Relaxed point defects in Ca3P2 (C2/m)

Each is one defect in a periodic cell, named by the atoms that it adds and removes. Nearby atoms may have rearranged, and its site needn't be the most stable one. Unless it was free, the lattice is the bulk crystal's, which may come from another functional.

Ge in place of one P atom (Ca36GeP23, charge +3), relaxed in r2SCAN+rVV10:
60
Lattice="-8.4956 6.689 0.0013 6.9424 2.2297 10.649 1.5532 8.9187 -10.6504" pbc="T T T"
Ca -1.463 11.13 -10.338
Ca -5.136 13.293 -7.631
Ca 0.348 9.073 -7.149
Ca -2.613 11.159 -6.623
P -5.341 11.179 -5.496
P -1.705 8.868 -5.165
P -1.816 13.465 -5.153
Ge 1.561 11.124 -5.131
Ca -4.451 8.889 -3.913
Ca 4.206 11.217 -3.77
Ca -4.316 13.164 -3.786
Ca 0.859 8.593 -3.744
Ca 0.845 13.636 -3.704
Ca 1.002 4.414 -3.641
Ca -1.804 6.585 -3.066
Ca -1.537 11.091 -3.11
Ca -1.754 15.653 -3
P 1.355 11.094 -2.652
P -7.49 8.885 -2.002
P 0.881 6.6 -1.929
P 0.836 15.635 -1.874
P -2.869 4.398 -1.473
P -2.738 8.897 -1.46
P 5.645 11.122 -1.365
P -2.732 13.338 -1.418
Ca 3.076 6.644 -0.282
Ca -5.399 8.885 -0.273
Ca 2.929 11.107 -0.322
Ca 0.067 4.385 -0.035
Ca -8.453 6.699 0
Ca -0.002 8.704 0.116
Ca -0.003 13.531 0.11
Ca -2.946 6.624 0.251
Ca -2.904 11.104 0.303
Ca 5.514 8.904 0.361
P 2.836 8.863 1.429
P 2.851 13.352 1.436
P 2.943 4.444 1.471
P -5.553 6.659 1.592
P -0.745 2.238 1.796
P -0.691 11.13 1.878
P -0.967 6.675 2.133
P 7.648 8.947 2.089
Ca 1.82 2.25 2.951
Ca 1.711 6.622 3.055
Ca 1.855 11.109 3.065
Ca -1.117 4.292 3.601
Ca -0.986 13.316 3.629
Ca -3.608 6.743 3.748
Ca -0.886 9.012 3.689
Ca 4.485 4.395 3.948
Ca 4.426 8.817 3.958
P 1.493 4.248 5.154
P 1.68 8.821 5.176
P 5.313 6.593 5.512
P -3.163 8.898 5.539
Ca 2.556 6.58 6.699
Ca -0.479 8.866 7.053
Ca 5.314 4.423 7.641
Ca 1.473 6.693 10.368

Ge in place of one P atom (Ca36GeP23, charge +2, atomic moments summing to 0.4 μB), relaxed in r2SCAN+rVV10:
60
Lattice="-8.4956 6.689 0.0013 6.9424 2.2297 10.649 1.5532 8.9187 -10.6504" pbc="T T T"
Ca -1.452 11.122 -10.434
P 0.53 11.189 -8.575
Ca -5.093 12.949 -7.501
Ca 0.62 8.797 -7.185
Ca -2.214 11.076 -6.803
P 3.409 8.906 -6.149
P -5.333 11.092 -5.434
P -1.526 8.861 -5.158
P -1.571 13.338 -5.106
Ca 4.169 11.106 -4.069
Ca -4.265 13.346 -4.065
Ca -4.366 8.906 -3.972
Ca 1.003 8.842 -3.749
Ca 1 4.461 -3.583
Ca 1.032 13.308 -3.603
Ca -1.726 11.076 -3.06
Ca -1.8 6.661 -3.031
Ca -1.631 15.587 -3.033
P 0.914 11.02 -2.056
P 0.81 6.729 -1.975
P 0.698 2.285 -1.853
P 5.639 11.08 -1.5
P -2.841 13.353 -1.496
P -3.007 4.527 -1.371
P -2.986 8.899 -1.402
Ca 2.998 6.726 -0.356
Ca 3.031 11.027 -0.333
Ca -5.627 9.037 -0.246
Ca 8.334 11.174 -0.126
Ca -0.12 4.543 0.02
Ca -0.036 8.91 -0.007
Ca 0.043 13.253 -0.046
Ca 5.555 8.847 0.32
Ca -3.022 11.163 0.317
Ca -3.081 6.714 0.356
P 2.947 13.221 1.435
P 2.828 4.56 1.457
P 2.92 8.872 1.487
P -0.598 15.54 1.786
P -0.826 11.186 1.93
Ge -5.954 6.678 2.035
P -0.997 6.754 2.08
Ca 1.609 2.571 3.091
Ca 1.701 6.747 3.087
Ca 1.791 11.137 3.065
Ca -1.034 13.384 3.612
Ca -0.995 4.514 3.698
Ca -0.98 9.048 3.662
Ca 4.406 4.519 3.994
Ca -3.695 6.714 4.009
Ca 4.324 8.892 4.058
P 1.644 4.493 5.208
P 1.591 8.96 5.168
P 5.339 6.712 5.541
P -3.144 8.987 5.547
Ca 2.28 6.754 6.85
Ca -0.578 9.057 7.043
Ca 5.093 4.558 7.566
P -0.528 6.732 8.569
Ca 1.327 6.615 10.533

Ge in place of one P atom (Ca36GeP23, charge +1, atomic moments summing to 0.9 μB), relaxed in r2SCAN+rVV10:
60
Lattice="-8.4956 6.689 0.0013 6.9424 2.2297 10.649 1.5532 8.9187 -10.6504" pbc="T T T"
Ca -1.45 11.123 -10.337
Ca -5.212 13.377 -7.584
Ca 0.541 8.928 -7.023
Ca -2.568 11.154 -6.655
P 3.142 8.909 -5.49
P -5.372 11.177 -5.502
P -1.585 13.377 -5.165
P -1.623 8.963 -5.114
Ca -4.402 13.378 -3.985
Ca -4.538 8.974 -3.89
Ca 4.044 11.137 -3.948
Ca 1.009 13.397 -3.652
Ca 0.932 4.532 -3.648
Ca 0.973 8.902 -3.612
Ca -1.857 6.72 -3.095
Ca -1.752 11.165 -3.063
Ca -1.755 15.601 -3.061
P -7.565 8.923 -2.071
P 0.883 11.173 -2.003
P 0.852 15.59 -1.967
P 0.7 6.709 -1.89
P -2.883 4.395 -1.486
P 5.639 11.146 -1.467
P -2.94 13.385 -1.474
P -2.881 8.941 -1.419
Ca 2.892 6.724 -0.268
Ca -5.507 8.9 -0.265
Ca 3.012 11.176 -0.293
Ca -0.008 4.287 -0.123
Ca 0.005 9.112 -0.078
Ca -0.002 13.394 -0.002
Ca -0.014 17.8 -0.02
Ca -2.975 6.625 0.214
Ca 5.486 8.908 0.286
Ca -3.057 11.194 0.29
P 2.818 4.474 1.471
P -5.549 6.669 1.474
P 2.881 8.969 1.477
P 2.865 13.38 1.474
Ge -0.598 6.637 1.808
P -0.795 2.181 1.914
P 7.629 8.93 1.967
P -0.903 11.148 1.981
Ca 1.778 2.2 3.075
Ca 1.738 11.183 3.075
Ca 1.997 6.745 3.212
Ca -0.964 4.357 3.602
Ca -1.041 13.395 3.613
Ca -0.906 8.954 3.665
Ca 4.477 4.413 3.947
Ca -4.153 6.666 4.032
Ca 4.459 9.009 3.967
P 1.63 4.443 5.129
P 1.667 8.943 5.188
P 5.259 6.702 5.459
P -3.139 8.881 5.483
Ca 2.506 6.656 6.711
Ca -0.537 8.873 7.017
Ca 5.208 4.423 7.547
Ca 1.438 6.668 10.364

Ge in place of one P atom (Ca72GeP47, charge -1), relaxed in r2SCAN+rVV10:
120
Lattice="1.5532 8.9187 -10.6504 1.5532 -8.9187 -10.6504 -16.9911 0 0.0027" pbc="T T T"
Ca -13.877 0.001 -21.293
Ca -8.379 0.001 -21.021
P -11.009 0 -19.89
P -6.235 0 -19.332
Ca -12.136 -2.223 -18.234
Ca -3.627 0.001 -18.223
Ca -12.134 2.226 -18.234
Ca -6.373 -2.236 -17.684
Ca -6.372 2.237 -17.684
Ca 2.101 0.002 -17.649
Ca -0.948 -2.227 -17.343
Ca -9.447 -0.001 -17.333
Ca -0.95 2.229 -17.342
P -3.765 -2.232 -16.158
P -3.765 2.232 -16.157
Ge -12.233 0.002 -16.139
P -0.069 -4.457 -15.798
P -8.504 -2.26 -15.799
P -0.103 0.001 -15.79
P -8.505 2.26 -15.801
P -0.068 4.458 -15.798
Ca -2.886 -4.458 -14.615
Ca -11.331 -2.262 -14.635
Ca -2.877 0 -14.627
Ca -11.329 2.265 -14.634
Ca -2.887 4.46 -14.615
Ca -14.431 -4.435 -14.266
Ca -5.942 -2.222 -14.278
Ca -5.943 2.222 -14.279
Ca -14.43 4.436 -14.265
Ca -14.427 0.001 -14.217
Ca -8.76 0 -13.762
Ca -8.678 -4.459 -13.728
Ca -0.221 -2.227 -13.73
Ca -0.222 2.229 -13.73
Ca -8.678 4.459 -13.728
P -14.584 -6.68 -12.64
P -6.069 -4.464 -12.641
P -14.645 -2.244 -12.564
P -6.123 0 -12.627
P -14.646 2.246 -12.563
P -6.068 4.464 -12.642
P -14.586 6.681 -12.638
P -9.807 -6.689 -12.114
P -1.344 -4.462 -12.118
P -9.8 -2.247 -12.096
P -1.347 0.001 -12.113
P -9.8 2.248 -12.095
P -1.345 4.464 -12.118
P -9.807 6.69 -12.114
Ca -12.447 -6.683 -10.952
Ca -12.446 -2.227 -10.952
Ca -12.447 2.228 -10.953
Ca -12.447 6.684 -10.953
Ca -3.957 -4.456 -10.932
Ca -3.972 0 -10.947
Ca -3.958 4.457 -10.931
Ca -6.936 -6.689 -10.657
Ca -6.958 -2.23 -10.664
Ca -6.957 2.232 -10.664
Ca -6.936 6.691 -10.657
Ca 1.541 -4.46 -10.643
Ca 1.535 0.001 -10.624
Ca 1.539 4.461 -10.643
Ca -1.442 -6.69 -10.378
Ca -9.928 -4.465 -10.357
Ca -1.436 -2.23 -10.373
Ca -9.921 0 -10.374
Ca -1.436 2.231 -10.373
Ca -9.928 4.467 -10.357
Ca -1.443 6.693 -10.379
P -4.064 -6.69 -9.192
P -12.557 -4.453 -9.198
P -4.061 -2.225 -9.191
P -12.553 0 -9.199
P -4.06 2.226 -9.191
P -12.557 4.455 -9.198
P -4.065 6.692 -9.192
P 0.681 -6.686 -8.683
P -7.778 -4.458 -8.684
P -7.799 0.001 -8.665
P -7.777 4.459 -8.685
P 0.677 6.689 -8.681
P 0.666 -2.232 -8.641
P 0.665 2.233 -8.64
Ca -5.176 -4.457 -7.574
Ca -13.691 -2.228 -7.585
Ca -5.183 0.001 -7.576
Ca -13.691 2.229 -7.585
Ca -5.176 4.458 -7.574
Ca 0.563 -4.473 -7.013
Ca -7.937 -2.235 -7.032
Ca 0.552 0.001 -7.011
Ca -7.937 2.237 -7.031
Ca 0.562 4.475 -7.013
Ca -11.016 -4.458 -6.68
Ca -2.491 -2.229 -6.696
Ca -11.002 0 -6.693
Ca -2.491 2.23 -6.697
Ca -11.017 4.46 -6.679
P -13.811 -4.417 -5.507
P -5.315 -2.228 -5.51
P -13.815 0.001 -5.51
P -5.315 2.23 -5.509
P -13.812 4.418 -5.507
P -10.105 -2.224 -5.152
P -10.106 2.225 -5.153
P -1.619 0 -5.145
Ca -12.916 -2.216 -3.97
Ca -4.425 0.001 -3.971
Ca -12.917 2.218 -3.969
Ca -7.49 -2.229 -3.636
Ca -15.984 0 -3.618
Ca -7.49 2.23 -3.637
Ca -1.754 -2.235 -3.082
Ca -10.24 0.001 -3.083
Ca -1.754 2.236 -3.082
P -7.627 0.001 -1.994
P -2.886 0.001 -1.472
Ca -5.508 0.001 -0.288

Ge in place of one P atom (Ca72GeP47, atomic moments summing to 0.4 μB), relaxed in r2SCAN+rVV10:
120
Lattice="1.5532 8.9187 -10.6504 1.5532 -8.9187 -10.6504 -16.9911 0 0.0027" pbc="T T T"
Ca -8.376 0 -20.978
P -11.029 -0.001 -19.723
P -6.255 0 -19.274
Ca -12.147 -2.33 -18.224
Ca -3.621 -0.001 -18.21
Ca -12.144 2.33 -18.224
Ca -6.343 -2.26 -17.661
Ca 2.067 0.001 -17.736
Ca -6.342 2.26 -17.661
Ca -0.956 -2.247 -17.334
Ca -9.316 -0.001 -17.32
Ca -0.958 2.245 -17.331
Ge -12.22 0.001 -16.227
P -3.748 -2.24 -16.145
P -3.748 2.238 -16.143
P -0.062 -4.47 -15.792
P -8.494 -2.275 -15.786
P -0.084 -0.001 -15.816
P -8.494 2.274 -15.787
P -0.06 4.469 -15.792
Ca -2.872 -4.468 -14.609
Ca -11.288 -2.302 -14.635
Ca -2.867 -0.001 -14.619
Ca -11.287 2.303 -14.634
Ca -2.871 4.468 -14.61
Ca -14.421 -4.457 -14.274
Ca -5.92 -2.237 -14.259
Ca -14.467 -0.002 -14.305
Ca -5.922 2.237 -14.259
Ca -14.42 4.456 -14.273
Ca -8.658 -4.485 -13.708
Ca -0.209 -2.231 -13.733
Ca -8.706 0 -13.742
Ca -0.208 2.229 -13.734
Ca -8.657 4.484 -13.708
P -14.566 -6.692 -12.622
P -6.059 -4.474 -12.619
P -14.591 -2.223 -12.632
P -6.084 0 -12.626
P -14.591 2.22 -12.633
P -6.058 4.474 -12.619
P -14.567 6.69 -12.621
P -9.821 -6.699 -12.079
P -1.323 -4.455 -12.114
P -9.791 -2.24 -12.107
P -1.327 -0.001 -12.117
P -9.79 2.24 -12.106
P -1.323 4.453 -12.115
P -9.821 6.698 -12.079
Ca -12.434 -2.218 -10.962
Ca -12.434 2.217 -10.962
Ca -12.452 -6.693 -10.902
Ca -3.941 -4.456 -10.923
Ca -3.95 -0.001 -10.937
Ca -3.94 4.454 -10.923
Ca -12.452 6.692 -10.902
Ca 1.551 -4.446 -10.659
Ca 1.553 -0.001 -10.653
Ca 1.548 4.445 -10.659
Ca -6.926 -6.694 -10.635
Ca -6.93 -2.227 -10.648
Ca -6.93 2.226 -10.648
Ca -6.927 6.694 -10.635
Ca -1.441 -6.68 -10.373
Ca -9.917 -4.453 -10.353
Ca -1.429 -2.223 -10.368
Ca -9.904 0 -10.365
Ca -1.429 2.222 -10.368
Ca -9.917 4.453 -10.353
Ca -1.441 6.678 -10.374
P -4.062 -6.689 -9.182
P -12.542 -4.434 -9.198
P -4.049 -2.226 -9.185
P -12.535 0 -9.2
P -4.049 2.223 -9.185
P -12.543 4.434 -9.199
P -4.063 6.688 -9.182
P 0.689 -6.655 -8.693
P -7.773 -4.446 -8.671
P 0.698 -2.221 -8.673
P -7.78 0 -8.662
P 0.698 2.22 -8.674
P -7.773 4.445 -8.671
P 0.686 6.655 -8.691
Ca -5.165 -4.447 -7.569
Ca -13.675 -2.212 -7.586
Ca -5.17 0 -7.575
Ca -13.675 2.212 -7.587
Ca -5.165 4.446 -7.57
Ca 0.547 -4.441 -7.021
Ca -7.921 -2.225 -7.016
Ca 0.56 -0.001 -7.021
Ca -7.921 2.225 -7.016
Ca 0.545 4.439 -7.022
Ca -10.977 -4.433 -6.679
Ca -2.5 -2.221 -6.682
Ca -10.996 0 -6.677
Ca -2.501 2.22 -6.682
Ca -10.979 4.434 -6.68
P -13.802 -4.406 -5.506
P -5.305 -2.222 -5.501
P -13.81 0 -5.504
P -5.305 2.222 -5.501
P -13.803 4.406 -5.506
P -10.087 -2.212 -5.126
P -1.606 -0.001 -5.138
P -10.088 2.213 -5.127
Ca -12.909 -2.209 -3.951
Ca -4.407 0 -3.963
Ca -12.91 2.209 -3.95
Ca -7.469 -2.22 -3.616
Ca -15.978 -0.001 -3.62
Ca -7.47 2.219 -3.617
Ca -1.739 -2.232 -3.07
Ca -1.74 2.231 -3.07
Ca -10.234 0 -3.042
P -7.626 0 -1.959
P -2.869 -0.001 -1.456
Ca -5.495 -0.001 -0.273
Ca -0.018 0 0.001
